Relaxed point defects in Hf2In2N (P-3m1)

Each is one defect in a periodic cell, named by the atoms that it adds and removes. Nearby atoms may have rearranged, and its site needn't be the most stable one. Unless it was free, the lattice is the bulk crystal's, which may come from another functional.

One interstitial He atom (HeHf42In42N21), relaxed in r2SCAN with the lattice free:
106
Lattice="-6.5205 -5.6469 -0.0003 -8.1506 2.8234 -0.0003 -0.0001 0.0006 -30.3493" pbc="T T T"
Hf -9.78 -3.77 -29.115
Hf -6.52 -3.77 -29.115
Hf -11.41 -0.947 -29.115
Hf -8.15 -0.947 -29.115
Hf -4.889 -0.947 -29.115
Hf -1.628 -0.947 -29.115
Hf -6.519 1.876 -29.115
In -8.15 -4.711 -26.685
In -13.04 -1.888 -26.685
In -9.78 -1.888 -26.685
In -6.519 -1.888 -26.685
In -3.26 -1.888 -26.685
In -8.15 0.935 -26.684
In -4.889 0.936 -26.685
Hf -9.78 -3.77 -24.261
Hf -6.52 -3.769 -24.26
Hf -11.411 -0.948 -24.26
Hf -8.151 -0.948 -24.261
Hf -4.888 -0.948 -24.259
Hf -1.63 -0.946 -24.261
Hf -6.519 1.876 -24.261
N -11.412 -2.828 -23.03
N -8.148 -2.828 -23.029
N -4.89 -2.829 -23.027
N -9.781 -0.006 -23.031
N -6.519 -0.007 -23.031
N -3.259 -0.008 -23.029
N -8.15 2.818 -23.031
Hf -8.151 -4.711 -21.792
Hf -13.041 -1.888 -21.791
Hf -9.781 -1.889 -21.792
Hf -6.519 -1.888 -21.791
Hf -3.26 -1.889 -21.79
Hf -8.15 0.935 -21.794
Hf -4.888 0.935 -21.792
In -9.78 -3.77 -19.363
In -6.53 -3.767 -19.356
In -11.409 -0.958 -19.356
In -8.164 -0.948 -19.379
In -4.881 -0.94 -19.355
In -1.623 -0.935 -19.379
In -6.512 1.865 -19.379
He -4.89 -2.83 -17.065
In -1.769 -1.145 -16.491
In -7.912 -0.97 -16.491
In -6.623 2.093 -16.491
In -6.9 -4.04 -16.429
In -9.78 -3.772 -16.397
In -10.989 -1.144 -16.429
In -4.933 -0.484 -16.429
In -6.443 -1.965 -13.975
In -3.363 -1.916 -13.975
In -13.011 -1.784 -13.975
In -8.149 0.936 -13.921
In -8.244 -4.847 -13.803
In -9.613 -1.902 -13.803
In -4.959 1.086 -13.803
In -13.042 -1.896 -11.021
In -6.524 -1.882 -11.02
In -3.25 -1.887 -11.02
In -8.149 0.935 -10.986
In -8.143 -4.704 -10.945
In -9.789 -1.887 -10.945
In -4.885 0.926 -10.945
Hf -6.512 -3.765 -8.564
Hf -4.887 -0.955 -8.564
Hf -1.631 -0.954 -8.556
Hf -11.417 -0.945 -8.564
Hf -8.141 -0.946 -8.556
Hf -6.523 1.882 -8.556
Hf -9.779 -3.771 -8.543
N -11.412 -2.828 -7.32
N -8.146 -2.828 -7.32
N -4.889 -2.83 -7.316
N -9.779 -0.011 -7.322
N -6.515 -0.004 -7.322
N -3.259 -0.009 -7.32
N -8.152 2.82 -7.322
Hf -8.147 -4.712 -6.09
Hf -13.04 -1.888 -6.089
Hf -9.78 -1.887 -6.09
Hf -6.518 -1.888 -6.089
Hf -3.259 -1.889 -6.089
Hf -8.149 0.935 -6.09
Hf -4.889 0.934 -6.09
In -9.779 -3.771 -3.665
In -6.518 -3.77 -3.664
In -11.41 -0.947 -3.665
In -8.151 -0.947 -3.665
In -4.888 -0.948 -3.664
In -1.627 -0.945 -3.665
In -6.518 1.874 -3.665
Hf -8.149 -4.712 -1.235
Hf -13.039 -1.889 -1.235
Hf -9.78 -1.888 -1.235
Hf -6.519 -1.888 -1.234
Hf -3.259 -1.888 -1.234
Hf -8.149 0.935 -1.234
Hf -4.889 0.935 -1.234
N -11.41 -2.83 0
N -8.149 -2.829 0
N -4.889 -2.83 0.001
N -9.78 -0.006 0
N -6.519 -0.007 0
N -3.259 -0.006 0
N -8.149 2.817 0
